Relaxed structures from a DFT study of gaseous B(NH2)3; name: triaminoborane

They can include metastable forms and fragments. An ion may have rearranged or come apart. Learned potentials proposed many of the starting structures.

The cation of B(NH2)3 (1 B, 6 H and 3 N atoms, charge +1, doublet), relaxed in ωB97X-D3(BJ):
10
pbc="F F F"
B 0.024 -0.052 0.073
N 0.933 0.804 -0.664
H 1.919 0.895 -0.443
H 0.653 1.374 -1.454
N 0.386 -0.837 1.161
H 1.321 -0.879 1.532
H -0.258 -1.426 1.663
N -1.314 0.023 -0.481
H -1.564 0.603 -1.272
H -2.101 -0.504 -0.115
